Relaxed point defects in Co4Ni15Ge (P4/mmm)

Each is one defect in a periodic cell, named by the atoms that it adds and removes. Nearby atoms may have rearranged, and its site needn't be the most stable one. Unless it was free, the lattice is the bulk crystal's, which may come from another functional.

One interstitial F atom (Co20FGe5Ni75, net moment 89.5 μB), relaxed in r2SCAN with the lattice free:
101
Lattice="7.009 -3.5031 0.0048 10.5176 3.5113 0.0041 21.0443 7.0165 17.7086" pbc="T T T"
Ni 8.768 -1.753 0.019
Ni 5.261 -1.746 0.023
Ge 3.508 0.006 0.009
Ge 7.015 -0.002 0.028
Ge 10.521 -0.004 0.023
Ge 14.026 0.004 0.038
Ge 17.534 0.011 0.028
Ni 5.26 1.743 0.024
Ni 8.769 1.752 0.034
Ni 12.279 1.767 0.025
Ni 10.518 -1.751 1.819
Ni 5.26 0 1.819
Ni 8.769 0 1.82
Ni 12.272 0.005 1.815
Ni 15.779 0.009 1.822
Ni 7.014 1.753 1.819
Ni 10.523 1.756 1.816
Ni 14.025 1.763 1.82
Ni 17.532 1.76 1.822
Ni 12.275 3.514 1.817
Ni 8.769 1.756 3.549
Co 10.523 0.003 3.562
Co 14.022 0.007 3.563
Ni 5.26 1.754 3.552
Ni 12.272 1.76 3.552
Ni 15.777 1.764 3.556
Ni 19.285 1.759 3.561
Co 10.523 3.51 3.563
Co 14.023 3.514 3.565
Co 17.534 3.509 3.568
Ni 12.267 0.008 5.306
Ni 15.776 0.012 5.298
Ni 7.015 1.755 5.291
Ni 10.519 1.757 5.304
Ni 14.02 1.762 5.308
Ni 17.531 1.759 5.312
Ni 21.034 1.761 5.317
Ni 12.276 3.509 5.312
Ni 15.773 3.514 5.312
Ni 19.292 3.515 5.307
Co 14.028 -0.001 7.034
Ni 12.268 1.745 7.048
Ni 15.774 1.748 7.021
Ni 22.79 1.777 7.049
Co 10.528 3.495 7.047
Co 17.536 3.527 7.027
Ni 19.286 5.281 7.035
Ni 19.283 1.762 7.065
Co 14.022 3.513 7.078
Co 21.028 3.516 7.062
Ni 17.49 1.747 8.738
Ni 15.84 3.538 8.733
Ni 14.025 1.681 8.754
Ni 21.027 1.785 8.82
Ni 12.263 3.498 8.812
Ni 22.781 3.507 8.808
Ni 26.312 3.495 8.803
Ni 19.251 3.572 8.762
Ni 17.531 5.31 8.798
Ni 21.046 5.26 8.813
Ni 19.064 1.945 10.426
Co 14.272 3.291 10.373
Ni 22.799 1.83 10.609
Co 21.019 3.538 10.572
Co 24.571 3.541 10.589
Co 17.432 3.575 10.576
Ni 22.801 5.236 10.602
Ni 26.395 5.184 10.61
Ni 19.257 5.257 10.597
Co 21.037 6.956 10.579
F 23.685 7.885 11.498
Ni 19.217 3.52 12.37
Ni 26.327 3.483 12.389
Ni 22.88 3.582 12.399
Ni 20.985 5.156 12.38
Ni 28.023 5.245 12.397
Ni 17.536 5.297 12.38
Ni 24.595 5.259 12.399
Ni 26.342 7.04 12.412
Ni 21.224 1.986 12.575
Ni 22.591 6.81 12.571
Co 24.584 3.518 14.186
Ni 19.271 5.248 14.177
Ni 22.808 5.213 14.235
Ni 26.306 5.274 14.17
Ni 29.797 5.261 14.19
Co 20.982 6.992 14.213
Co 24.567 7.024 14.179
Co 28.064 7.012 14.169
Co 31.554 7.069 14.233
Ni 26.374 8.793 14.219
Ni 24.561 5.269 15.936
Ni 28.052 5.264 15.932
Ni 31.567 5.269 15.922
Ni 22.798 7.016 15.917
Ni 26.316 7.021 15.927
Ni 29.799 7.014 15.939
Ni 26.295 3.513 15.951
Ni 33.334 7.013 15.969
Ni 28.074 8.769 15.955
Ni 31.557 8.77 15.964

One interstitial Cl atom (ClCo20Ge5Ni75, net moment 87.7 μB), relaxed in r2SCAN with the lattice free:
101
Lattice="-3.5157 -7.0281 0 10.5488 3.5132 0 21.0975 7.0264 17.714" pbc="T T T"
Ni 1.704 -5.246 0.026
Ge 3.488 -3.57 0.013
Ge 0.033 -3.46 0.013
Ni 1.818 -1.784 0.026
Ge 3.519 -0.001 0.004
Ni 8.793 1.755 0.016
Ni -1.481 -5.248 0.117
Ni 5.002 -1.783 0.117
Ge 7.007 0.191 0.144
Ge 10.58 3.32 0.144
Ni 7.035 -1.759 1.692
Ni 0.05 -5.264 1.934
Ni 1.761 -3.515 1.864
Ni 5.257 -3.524 1.857
Ni 3.472 -1.767 1.934
Ni 5.248 0.003 1.858
Ni 8.814 0.007 1.857
Ni 10.561 1.723 1.877
Ni 7.025 1.788 1.877
Ni 12.338 3.508 1.858
Co 3.517 -3.51 3.622
Co 7.034 -3.492 3.568
Ni 5.293 -1.76 3.572
Ni 8.777 -1.758 3.572
Co 7.036 -0.026 3.568
Co 10.553 -0.007 3.622
Ni 5.296 1.757 3.619
Ni 8.793 1.755 3.596
Ni 12.29 1.754 3.619
Co 14.067 3.512 3.618
Ni 5.285 -3.511 5.338
Ni 7.035 -1.759 5.336
Ni 10.544 -1.762 5.342
Ni 8.785 -0.006 5.338
Ni 7.046 1.751 5.343
Ni 10.54 1.759 5.343
Ni 14.075 1.758 5.342
Ni 12.3 3.517 5.338
Ni 15.835 3.507 5.338
Ni 12.31 -0.002 5.354
Co 7.034 -3.513 7.088
Ni 8.788 -1.761 7.069
Co 7.037 -0.004 7.088
Co 10.546 -0.003 7.083
Co 14.073 -0.001 7.083
Ni 8.793 1.755 7.068
Ni 12.308 1.759 7.065
Ni 15.832 1.756 7.069
Co 14.067 3.512 7.08
Ni 15.827 5.264 7.065
Ni 10.55 -1.764 8.807
Ni 8.791 -0.003 8.811
Ni 12.31 -0.002 8.794
Ni 15.829 -0.001 8.811
Ni 10.549 1.757 8.807
Ni 14.07 1.76 8.807
Ni 17.584 1.754 8.825
Ni 12.307 3.514 8.809
Ni 15.828 3.51 8.809
Ni 17.586 5.267 8.807
Ni 12.311 -1.751 10.537
Co 10.556 -0.005 10.515
Co 14.063 0.001 10.515
Ni 12.309 1.747 10.537
Co 14.067 3.512 10.529
Co 17.575 3.521 10.548
Ni 19.342 5.269 10.543
Co 21.109 7.016 10.548
Ni 15.816 1.752 10.559
Ni 19.352 1.757 10.559
Ni 17.584 1.754 12.22
Ni 21.109 5.221 12.244
Ni 17.575 5.316 12.244
Ni 12.31 -0.002 12.293
Ni 15.81 -0.024 12.275
Ni 14.029 1.728 12.262
Ni 21.139 1.781 12.262
Ni 15.787 3.526 12.281
Ni 19.358 3.533 12.275
Ni 22.896 7.011 12.281
Ni 15.624 1.729 13.993
Ni 19.544 1.78 13.993
Co 17.558 3.732 13.965
Co 21.126 6.805 13.965
Co 14.043 -0.063 14.095
Ni 22.816 1.783 14.105
Co 21.125 3.572 14.095
Ni 22.901 5.239 14.105
Ni 19.342 5.269 14.122
Co 24.616 7.025 14.093
Cl 17.584 1.754 14.775
Ni 21.133 1.773 15.867
Ni 19.358 3.516 15.935
Ni 22.858 3.511 15.891
Ni 26.358 3.506 15.935
Ni 24.584 5.249 15.867
Ni 21.111 5.266 15.89
Ni 22.885 7.029 15.934
Ni 26.347 7.021 15.934
Ni 28.121 8.784 15.89
Ni 17.584 1.754 16.776
